Relaxed surfaces of Ca3AlO (Pm-3m)

Miller indices refer to the conventional cell with roughly a = 4.8 Å. A slab's termination, or an adsorbate's site, needn't be the most stable one. Unless it was free, the lattice is the bulk crystal's, which may come from another functional.

A (100) slab (3 Al, 9 Ca and 3 O atoms), relaxed in PBEsol with the first 5 atoms held:
15
Lattice="4.7817 0 0 0 4.7817 0 0 0 26.9742" pbc="T T F"
Al 0 0 12.292
Ca 2.391 2.391 12.292
Ca 2.391 0 14.683
Ca 0 2.391 14.683
O 2.391 2.391 14.683
Ca 2.391 2.391 7.525
Al 0 0 7.836
O 2.391 2.391 9.886
Ca 2.391 0 9.956
Ca 0 2.391 9.956
Ca 2.391 2.391 17.044
Al 0 0 17.13
O 2.391 2.391 19.346
Ca 2.391 0 19.38
Ca 0 2.391 19.38

A (110) slab (4 Al, 12 Ca and 4 O atoms), relaxed in PBEsol:
20
Lattice="4.7817 0 0 0 6.7623 0 0 0 28.5446" pbc="T T F"
Ca 2.391 1.874 7.853
Ca 0 6.609 9.184
O 2.391 0.124 9.253
Al 0 3.117 9.405
Ca 2.391 4.957 10.69
Ca 2.391 1.57 11.076
Al 0 0.049 12.581
O 2.391 3.441 12.599
Ca 0 3.452 12.603
Ca 2.391 5.235 14.139
Ca 2.391 1.854 14.405
Ca 0 0.071 15.942
O 2.391 0.06 15.945
Al 0 3.43 15.964
Ca 2.391 4.952 17.469
Ca 2.391 1.575 17.854
Al 0 6.498 19.139
O 2.391 3.505 19.292
Ca 0 3.228 19.361
Ca 2.391 5.256 20.692

A (211) slab (6 Al, 18 Ca and 6 O atoms), relaxed in PBEsol:
30
Lattice="6.7623 0 0 0 8.2821 0 0 0 26.7327" pbc="T T F"
Ca 5.794 8.151 7.422
Ca 3.219 2.426 8.569
Al 6.62 2.64 8.595
O 6.659 6.778 8.742
Ca 1.651 5.537 9.176
Ca 5.114 5.367 9.473
O 3.286 4.022 10.292
Al 3.468 8.126 10.385
Ca 0.107 8.215 10.469
Ca 1.541 2.849 11.408
Ca 4.96 2.668 11.46
Ca 3.284 5.526 12.311
O 6.731 1.377 12.446
Al 6.689 5.502 12.418
Ca 1.739 0.08 13.358
Ca 5.121 8.202 13.375
Al 3.307 2.78 14.314
O 3.35 6.905 14.287
Ca 6.665 2.756 14.421
Ca 4.922 5.433 15.324
Ca 1.578 5.614 15.273
Ca 3.488 0.067 16.264
Al 0.087 0.156 16.348
O 6.667 4.26 16.44
Ca 1.733 2.915 17.26
Ca 5.032 2.745 17.557
O 3.278 1.505 17.99
Al 3.239 5.642 18.137
Ca 6.6 5.856 18.164
Ca 2.413 0.131 19.311

A (210) slab (10 Al, 30 Ca and 10 O atoms, net moment 0.9 μB), relaxed in PBEsol:
50
Lattice="9.5634 0 0 0 10.6922 0 0 0 25.7122" pbc="T T F"
Ca 2.383 1.023 7.655
Al 9.54 6.396 7.926
Ca 9.209 9.633 8.304
Ca 7.235 4.068 8.65
O 2.616 9.809 8.602
Ca 4.959 9.85 8.598
Ca 2.373 4.361 8.702
O 7.122 9.514 8.835
Ca 2.394 7.721 9.486
Al 0.103 2.16 9.636
Al 4.682 2.261 9.632
Ca 7.13 7.485 9.724
Ca 7.251 0.151 10.617
Ca 2.345 0.037 10.704
O 7.133 5.268 10.738
O 2.423 5.323 10.754
Ca 9.559 5.353 10.802
Ca 4.779 5.305 10.885
Al 4.767 8.539 11.706
Al 0.007 8.568 11.671
Ca 2.374 3.23 11.922
Ca 7.187 3.22 11.868
Ca 4.787 1.061 12.783
O 7.176 1.079 12.838
Ca 2.388 6.476 12.788
Ca 0.005 1.077 12.929
O 2.394 1.06 12.874
Ca 7.169 6.355 12.924
Ca 2.405 9.61 13.844
Ca 7.155 9.601 13.791
Al 4.789 4.263 14.041
Al 9.549 4.291 14.006
Ca 9.561 7.525 14.827
Ca 4.778 7.477 14.91
Ca 7.127 2.101 15.008
O 7.204 7.508 14.958
O 2.351 7.563 14.974
Ca 2.469 1.987 15.095
Ca 2.348 5.345 15.989
Al 9.463 10.57 16.081
Al 4.884 10.67 16.077
Ca 7.175 5.109 16.226
O 2.34 3.316 16.877
Ca 7.155 8.47 17.01
Ca 0.177 2.98 17.115
O 7.398 3.022 17.11
Ca 2.453 8.763 17.062
Ca 4.428 3.197 17.408
Al 4.758 6.435 17.786
Ca 7.165 1.115 18.057
